Relaxed crystal structures

MgIn2Ga (P63/mmc), relaxed in r2SCAN:
{"group": "P6_3/mmc", "cell": {"a": 4.852, "c": 9.448}, "sites": [["Mg", "2b", 0, 0, 0.25], ["In", "4f", "1/3", "2/3", 0.5758], ["Ga", "2c", "1/3", "2/3", 0.25]]}

MgIn2Ga (P4/mmm), relaxed in r2SCAN:
{"group": "P4/mmm", "cell": {"a": 4.452, "c": 4.489}, "sites": [["Mg", "1a", 0, 0, 0], ["Ga", "1c", 0.5, 0.5, 0], ["In", "2e", 0, 0.5, 0.5]]}

MgIn2Ga (Amm2), relaxed in r2SCAN:
{"group": "Amm2", "cell": {"a": 4.589, "b": 4.497, "c": 18.423}, "sites": [["Mg", "2a", 0, 0, 0], ["In", "2b", 0.5, 0, 0.5128], ["Ga", "2a", 0, 0, 0.5992], ["In", "2a", 0, 0, 0.1888], ["Mg", "2b", 0.5, 0, 0.6903], ["Ga", "2b", 0.5, 0, 0.2806], ["In", "2a", 0, 0, 0.3773], ["In", "2b", 0.5, 0, 0.8802]]}

MgIn2Ga (Pmm2), relaxed in r2SCAN:
{"group": "Pmm2", "cell": {"a": 4.57, "b": 4.585, "c": 89.883}, "sites": [["Mg", "1a", 0, 0, 0.998], ["In", "1d", 0.5, 0.5, -0.0008], ["Ga", "1b", 0, 0.5, 0.0174], ["In", "1a", 0, 0, 0.0355], ["Mg", "1d", 0.5, 0.5, 0.0356], ["Ga", "1c", 0.5, 0, 0.0536], ["Mg", "1a", 0, 0, 0.0716], ["In", "1d", 0.5, 0.5, 0.0716], ["Ga", "1b", 0, 0.5, 0.0896], ["In", "1a", 0, 0, 0.1075], ["Mg", "1d", 0.5, 0.5, 0.1076], ["Ga", "1c", 0.5, 0, 0.1255], ["Mg", "1a", 0, 0, 0.1435], ["In", "1d", 0.5, 0.5, 0.1434], ["Ga", "1b", 0, 0.5, 0.1614], ["In", "1a", 0, 0, 0.1794], ["Mg", "1d", 0.5, 0.5, 0.1794], ["Ga", "1c", 0.5, 0, 0.1973], ["Mg", "1a", 0, 0, 0.2153], ["In", "1d", 0.5, 0.5, 0.2153], ["Ga", "1b", 0, 0.5, 0.2332], ["In", "1a", 0, 0, 0.2512], ["Mg", "1d", 0.5, 0.5, 0.2512], ["Ga", "1c", 0.5, 0, 0.2691], ["Mg", "1a", 0, 0, 0.2871], ["In", "1d", 0.5, 0.5, 0.2871], ["Ga", "1b", 0, 0.5, 0.3051], ["In", "1a", 0, 0, 0.323], ["Mg", "1d", 0.5, 0.5, 0.3231], ["Ga", "1c", 0.5, 0, 0.341], ["Mg", "1a", 0, 0, 0.359], ["In", "1d", 0.5, 0.5, 0.3589], ["Ga", "1b", 0, 0.5, 0.3769], ["In", "1a", 0, 0, 0.3948], ["Mg", "1d", 0.5, 0.5, 0.3949], ["Ga", "1c", 0.5, 0, 0.4128], ["Mg", "1a", 0, 0, 0.4308], ["In", "1d", 0.5, 0.5, 0.4307], ["Ga", "1b", 0, 0.5, 0.4487], ["In", "1a", 0, 0, 0.4667], ["Mg", "1d", 0.5, 0.5, 0.4667], ["Ga", "1c", 0.5, 0, 0.4846], ["Mg", "1a", 0, 0, 0.5026], ["In", "1d", 0.5, 0.5, 0.5026], ["Ga", "1b", 0, 0.5, 0.5206], ["In", "1a", 0, 0, 0.5385], ["Mg", "1d", 0.5, 0.5, 0.5385], ["Ga", "1c", 0.5, 0, 0.5565], ["Mg", "1a", 0, 0, 0.5745], ["In", "1d", 0.5, 0.5, 0.5744], ["Ga", "1b", 0, 0.5, 0.5924], ["In", "1a", 0, 0, 0.6103], ["Mg", "1d", 0.5, 0.5, 0.6104], ["Ga", "1c", 0.5, 0, 0.6283], ["Mg", "1a", 0, 0, 0.6463], ["In", "1d", 0.5, 0.5, 0.6463], ["Ga", "1b", 0, 0.5, 0.6643], ["In", "1a", 0, 0, 0.6824], ["Mg", "1d", 0.5, 0.5, 0.6829], ["Ga", "1c", 0.5, 0, 0.7007], ["In", "1a", 0, 0, 0.722], ["In", "1d", 0.5, 0.5, 0.7199], ["In", "1b", 0, 0.5, 0.7469], ["In", "1c", 0.5, 0, 0.7514], ["In", "1a", 0, 0, 0.7778], ["In", "1d", 0.5, 0.5, 0.7774], ["In", "1b", 0, 0.5, 0.8043], ["In", "1c", 0.5, 0, 0.806], ["In", "1a", 0, 0, 0.8331], ["In", "1d", 0.5, 0.5, 0.8329], ["In", "1b", 0, 0.5, 0.8599], ["In", "1c", 0.5, 0, 0.8617], ["In", "1a", 0, 0, 0.8886], ["In", "1d", 0.5, 0.5, 0.8884], ["In", "1b", 0, 0.5, 0.9155], ["In", "1c", 0.5, 0, 0.9174], ["In", "1a", 0, 0, 0.9443], ["In", "1d", 0.5, 0.5, 0.9443], ["In", "1b", 0, 0.5, 0.9707], ["In", "1c", 0.5, 0, 0.9742]]}

MgIn2Ga (Cmce), relaxed in r2SCAN:
{"group": "Cmce", "cell": {"a": 15.883, "b": 6.75, "c": 6.81}, "sites": [["Ga", "8d", 0.0842, 0, 0], ["Mg", "8f", 0, 0.1623, 0.3362], ["In", "16g", 0.166, 0.3451, 0.156]]}

MgIn2Ga (I4/mcm), relaxed in r2SCAN:
{"group": "I4/mcm", "cell": {"a": 6.937, "c": 15.139}, "sites": [["Ga", "8f", 0, 0, 0.0873], ["Mg", "8h", 0.1573, 0.6573, 0], ["In", "16l", 0.3396, 0.8396, 0.1679]]}

MgIn2Ga (Cmc21), relaxed in r2SCAN:
{"group": "Cmc2_1", "cell": {"a": 13.018, "b": 7.414, "c": 7.58}, "sites": [["In", "8b", 0.1248, 0.7597, 0], ["Mg", "4a", 0, 0.9205, 0.3284], ["Mg", "4a", 0, 0.6157, 0.6708], ["Ga", "8b", 0.162, 0.1136, 0.1283], ["In", "8b", 0.1654, 0.3892, 0.8674]]}

MgIn3 (Cmce), relaxed in r2SCAN:
{"group": "Cmce", "cell": {"a": 13.279, "b": 7.641, "c": 7.909}, "sites": [["In", "8d", 0.1195, 0, 0], ["Mg", "8f", 0, 0.1544, 0.3307], ["In", "16g", 0.1623, 0.3592, 0.1314]]}

MgIn2Ga (Cmcm), relaxed in r2SCAN:
{"group": "Cmcm", "cell": {"a": 4.29, "b": 9.42, "c": 9.304}, "sites": [["Mg", "4c", 0, 0.0814, 0.25], ["Ga", "4c", 0, 0.7872, 0.25], ["In", "8f", 0, 0.3564, 0.0487]]}

MgIn2Ga (R-3m), relaxed in r2SCAN:
{"group": "R-3m", "cell": {"a": 4.479, "c": 35.012}, "sites": [["In", "6c", 0, 0, 0.6855], ["Ga", "6c", 0, 0, 0.7653], ["Mg", "6c", 0, 0, 0.0689], ["In", "6c", 0, 0, 0.4596]]}

MgIn2Ga (R3m), relaxed in r2SCAN:
{"group": "R3m", "cell": {"a": 9.381, "c": 11.467}, "sites": [["Mg", "9b", 0.1619, 0.8381, 0], ["In", "3a", 0, 0, 0.1618], ["In", "3a", 0, 0, 0.415], ["In", "3a", 0, 0, 0.6737], ["In", "9b", 0.1695, 0.8305, 0.5037], ["Ga", "9b", 0.1674, 0.8326, 0.7529]]}

Mg4In5Ga3 (P-43m), relaxed in r2SCAN:
{"group": "P-43m", "cell": {"a": 6.562}, "sites": [["Mg", "4e", 0.2565, 0.2565, 0.2565], ["In", "1a", 0, 0, 0], ["In", "4e", 0.7454, 0.7454, 0.7454], ["Ga", "3c", 0, 0.5, 0.5]]}

MgIn2Ga (P1), relaxed in r2SCAN:
{"group": "P1", "cell": {"a": 8.02, "b": 8.047, "c": 12.407, "alpha": 96.38, "beta": 90.12, "gamma": 99.55}, "sites": [["In", "1a", 0, 0, 0], ["In", "1a", 0.5737, 0.297, 0.1004], ["In", "1a", 0.0947, 0.5706, 0.194], ["In", "1a", 0.6482, 0.8421, 0.2765], ["In", "1a", 0.1936, 0.1195, 0.3659], ["In", "1a", 0.7423, 0.3921, 0.4568], ["In", "1a", 0.286, 0.6613, 0.5435], ["In", "1a", 0.8337, 0.9307, 0.6315], ["In", "1a", 0.3697, 0.2132, 0.7145], ["In", "1a", 0.9316, 0.4794, 0.8079], ["In", "1a", 0.4615, 0.7406, 0.8947], ["In", "1a", 0.3444, 0.0955, 0.9288], ["In", "1a", 0.9305, 0.3427, 0.016], ["In", "1a", 0.4296, 0.6043, 0.1029], ["Ga", "1a", 0.9856, 0.8857, 0.2078], ["Ga", "1a", 0.539, 0.164, 0.3036], ["Ga", "1a", 0.0799, 0.4333, 0.3894], ["Ga", "1a", 0.6273, 0.7057, 0.4773], ["Ga", "1a", 0.1711, 0.9774, 0.5622], ["Ga", "1a", 0.7157, 0.2492, 0.6562], ["Ga", "1a", 0.2619, 0.523, 0.7405], ["Ga", "1a", 0.8074, 0.7866, 0.8326], ["In", "1a", 0.6955, 0.1056, 0.8568], ["Mg", "1a", 0.7867, 0.6615, 0.04], ["In", "1a", 0.3306, 0.9459, 0.1402], ["Mg", "1a", 0.8765, 0.2021, 0.2314], ["Mg", "1a", 0.4211, 0.4785, 0.3211], ["Mg", "1a", 0.9673, 0.7517, 0.4085], ["Mg", "1a", 0.5141, 0.0221, 0.5], ["Mg", "1a", 0.0543, 0.2957, 0.588], ["Mg", "1a", 0.602, 0.5653, 0.6782], ["Mg", "1a", 0.1481, 0.839, 0.7655]]}

MgIn2Ga (R3m), relaxed in r2SCAN:
{"group": "R3m", "cell": {"a": 4.596, "c": 129.034}, "sites": [["In", "3a", 0, 0, 0], ["In", "3a", 0, 0, 0.025], ["In", "3a", 0, 0, 0.1016], ["Ga", "3a", 0, 0, 0.1232], ["Mg", "3a", 0, 0, 0.1449], ["In", "3a", 0, 0, 0.1883], ["Ga", "3a", 0, 0, 0.21], ["Mg", "3a", 0, 0, 0.2317], ["In", "3a", 0, 0, 0.2749], ["Ga", "3a", 0, 0, 0.2966], ["Mg", "3a", 0, 0, 0.3185], ["In", "3a", 0, 0, 0.3678], ["In", "3a", 0, 0, 0.39], ["In", "3a", 0, 0, 0.4134], ["In", "3a", 0, 0, 0.4638], ["Ga", "3a", 0, 0, 0.4856], ["Mg", "3a", 0, 0, 0.5073], ["In", "3a", 0, 0, 0.5505], ["Ga", "3a", 0, 0, 0.5722], ["Mg", "3a", 0, 0, 0.5939], ["In", "3a", 0, 0, 0.6372], ["Ga", "3a", 0, 0, 0.659], ["In", "3a", 0, 0, 0.6816], ["In", "3a", 0, 0, 0.7337], ["In", "3a", 0, 0, 0.758], ["Mg", "3a", 0, 0, 0.7819], ["In", "3a", 0, 0, 0.8261], ["Ga", "3a", 0, 0, 0.8478], ["Mg", "3a", 0, 0, 0.8695], ["In", "3a", 0, 0, 0.9127], ["Ga", "3a", 0, 0, 0.9344], ["Mg", "3a", 0, 0, 0.9561]]}

MgIn2Ga (P21/m), relaxed in r2SCAN:
{"group": "P2_1/m", "cell": {"a": 4.133, "b": 4.153, "c": 64.958, "beta": 91.35}, "sites": [["Mg", "2e", 0.1295, 0.25, 0.2287], ["Mg", "2e", 0.2183, 0.25, 0.4203], ["Mg", "2e", 0.3156, 0.25, 0.6578], ["Mg", "2e", 0.6694, 0.25, 0.302], ["Mg", "2e", 0.7335, 0.25, 0.461], ["Mg", "2e", 0.8509, 0.25, 0.7308], ["In", "2e", 0.0553, 0.25, 0.1805], ["In", "2e", 0.1036, 0.25, 0.8959], ["In", "2e", 0.1993, 0.25, 0.374], ["In", "2e", 0.2225, 0.25, 0.1337], ["In", "2e", 0.2954, 0.25, 0.6112], ["In", "2e", 0.3079, 0.25, 0.8488], ["In", "2e", 0.4296, 0.25, 0.0856], ["In", "2e", 0.4552, 0.25, 0.8028], ["In", "2e", 0.5992, 0.25, 0.0378], ["In", "2e", 0.7529, 0.25, 0.5073], ["In", "2e", 0.7669, 0.25, 0.9906], ["In", "2e", 0.9342, 0.25, 0.9432], ["Ga", "2e", 0.1808, 0.25, 0.3329], ["Ga", "2e", 0.2782, 0.25, 0.5701], ["Ga", "2e", 0.3614, 0.25, 0.7619], ["Ga", "2e", 0.6446, 0.25, 0.2601], ["Ga", "2e", 0.7701, 0.25, 0.5484], ["Ga", "2e", 0.8271, 0.25, 0.6892]]}
